Relaxed surfaces of KPbBiTeO6 (P21)

Miller indices refer to the conventional cell with roughly a = 6.0 Å, b = 5.9 Å, c = 8.4 Å, beta = 95.0°. A slab's termination, or an adsorbate's site, needn't be the most stable one. Unless it was free, the lattice is the bulk crystal's, which may come from another functional.

A (10-1) slab (4 Bi, 4 K, 24 O, 4 Pb and 4 Te atoms), relaxed in r2SCAN with the first 18 atoms held:
40
Lattice="6.0454 0 0 0 10.2628 0 0 0 25.1226" pbc="T T F"
O 1.398 3.569 10.934
O 1.423 8.467 11.049
O 4.768 3.61 11.224
K 2.971 0.817 11.35
O 0.068 1.162 11.347
Pb 0.294 5.867 11.42
O 4.137 8.555 11.45
O 2.776 6.214 11.521
Bi 0.053 9.436 12.509
Bi 3.076 4.16 12.613
O 5.798 7.382 13.602
O 1.115 5.042 13.673
Pb 3.317 7.73 13.702
O 3.091 2.172 13.776
K 5.994 2.517 13.773
O 1.745 9.987 13.898
O 4.445 5.13 14.073
O 4.421 10.028 14.189
Bi 3.021 0.837 8.049
O 5.789 3.843 8.742
K 0.01 8.749 8.81
O 3.134 9.203 8.905
O 1.28 1.455 8.981
Pb 3.554 4.707 9.027
O 1.82 6.713 9.076
O 4.472 1.536 9.308
O 4.477 6.725 9.435
Te 0 2.565 10.072
Te 2.974 7.662 10.195
Te 5.997 5.935 14.927
Te 3.023 0.769 15.051
O 1.454 6.871 15.688
O 1.449 1.798 15.815
O 4.843 6.884 16.047
O 4.302 1.879 16.141
Pb 0.532 8.89 16.096
O 0.111 4.394 16.218
K 3.033 4.848 16.313
O 2.766 9.754 16.38
Bi 6.043 2.497 17.074

A (10-1) slab with H added as an adsorbate (4 Bi, 1 H, 4 K, 24 O, 4 Pb and 4 Te atoms), relaxed in r2SCAN with the first 20 atoms held:
41
Lattice="6.0454 0 0 0 10.2628 0 0 0 25.1226" pbc="T T F"
Bi 3.021 0.837 6.799
O 5.789 3.843 7.492
K 0.01 8.749 7.56
O 1.28 1.455 7.731
O 3.134 9.203 7.655
Pb 3.554 4.707 7.777
O 1.82 6.713 7.826
O 4.472 1.536 8.058
O 4.477 6.725 8.185
Te 0 2.565 8.822
Te 2.974 7.662 8.945
O 1.398 3.569 9.684
O 1.423 8.467 9.799
O 4.768 3.61 9.974
K 2.971 0.817 10.1
O 0.068 1.162 10.097
Pb 0.294 5.867 10.17
O 4.137 8.555 10.2
O 2.776 6.214 10.271
Bi 0.053 9.436 11.259
Bi 3.088 4.169 11.392
O 5.826 7.352 12.204
O 3.016 2.075 12.347
K 0.028 2.558 12.443
O 1.207 5.055 12.642
Pb 3.313 7.722 12.604
O 4.532 5.047 12.848
O 4.376 9.935 13.091
O 1.526 9.986 13.056
Te 5.985 6.042 13.685
Te 3.043 0.896 13.855
O 1.343 7.093 14.483
O 4.679 7.104 14.585
O 4.511 2.051 14.717
O 1.514 2.052 14.771
K 2.953 4.918 15.04
Pb 0.436 9.105 14.965
O 0.027 4.751 15.188
H 3.361 8.959 15.405
O 2.766 9.713 15.552
Bi 6.022 2.773 15.92

A (10-1) slab with H added as an adsorbate (4 Bi, 1 H, 4 K, 24 O, 4 Pb and 4 Te atoms, net moment 1 μB), relaxed in r2SCAN with the first 20 atoms held:
41
Lattice="6.0454 0 0 0 10.2628 0 0 0 25.1226" pbc="T T F"
Bi 3.021 0.837 6.799
O 5.789 3.843 7.492
K 0.01 8.749 7.56
O 1.28 1.455 7.731
O 3.134 9.203 7.655
Pb 3.554 4.707 7.777
O 1.82 6.713 7.826
O 4.472 1.536 8.058
O 4.477 6.725 8.185
Te 0 2.565 8.822
Te 2.974 7.662 8.945
O 1.398 3.569 9.684
O 1.423 8.467 9.799
O 4.768 3.61 9.974
K 2.971 0.817 10.1
O 0.068 1.162 10.097
Pb 0.294 5.867 10.17
O 4.137 8.555 10.2
O 2.776 6.214 10.271
Bi 0.053 9.436 11.259
Bi 3.091 4.186 11.389
O 5.815 7.362 12.207
O 2.946 2.08 12.354
K 0.061 2.567 12.431
O 1.207 5.073 12.631
Pb 3.316 7.732 12.606
O 4.541 5.041 12.826
O 4.332 9.959 12.989
O 1.495 10.015 13.081
Te 5.977 6.046 13.681
Te 3.046 0.905 13.836
O 1.335 7.082 14.492
O 4.547 2.078 14.636
O 4.657 7.08 14.58
O 1.607 2.132 14.868
K 2.945 4.88 15.02
Pb 0.502 9.098 15.01
O 0.021 4.738 15.168
H 3.355 8.854 15.419
O 2.769 9.611 15.58
Bi 6.011 2.769 15.905

A (10-1) slab with H added as an adsorbate (4 Bi, 1 H, 4 K, 24 O, 4 Pb and 4 Te atoms, net moment 1 μB), relaxed in HSE06+D4 with the first 20 atoms held:
41
Lattice="6.0454 0 0 0 10.2628 0 0 0 25.1226" pbc="T T F"
Bi 3.021 0.837 6.799
O 5.789 3.843 7.492
K 0.01 8.749 7.56
O 1.28 1.455 7.731
O 3.134 9.203 7.655
Pb 3.554 4.707 7.777
O 1.82 6.713 7.826
O 4.472 1.536 8.058
O 4.477 6.725 8.185
Te 0 2.565 8.822
Te 2.974 7.662 8.945
O 1.398 3.569 9.684
O 1.423 8.467 9.799
O 4.768 3.61 9.974
K 2.971 0.817 10.1
O 0.068 1.162 10.097
Pb 0.294 5.867 10.17
O 4.137 8.555 10.2
O 2.776 6.214 10.271
Bi 0.053 9.436 11.259
Bi 3.087 4.183 11.361
O 5.804 7.367 12.188
O 2.922 2.085 12.325
K 0.066 2.584 12.386
Pb 3.332 7.724 12.547
O 1.175 5.084 12.564
O 4.528 5.055 12.78
O 4.314 9.969 12.914
O 1.505 9.998 13.048
Te 5.966 6.037 13.635
Te 3.047 0.893 13.776
O 1.327 7.05 14.444
O 4.663 7.054 14.547
O 4.55 2.029 14.575
O 1.604 2.069 14.838
K 2.942 4.919 14.991
Pb 0.566 9.064 14.998
O 0.028 4.701 15.075
H 3.414 8.845 15.354
O 2.813 9.589 15.501
Bi 6.007 2.747 15.82
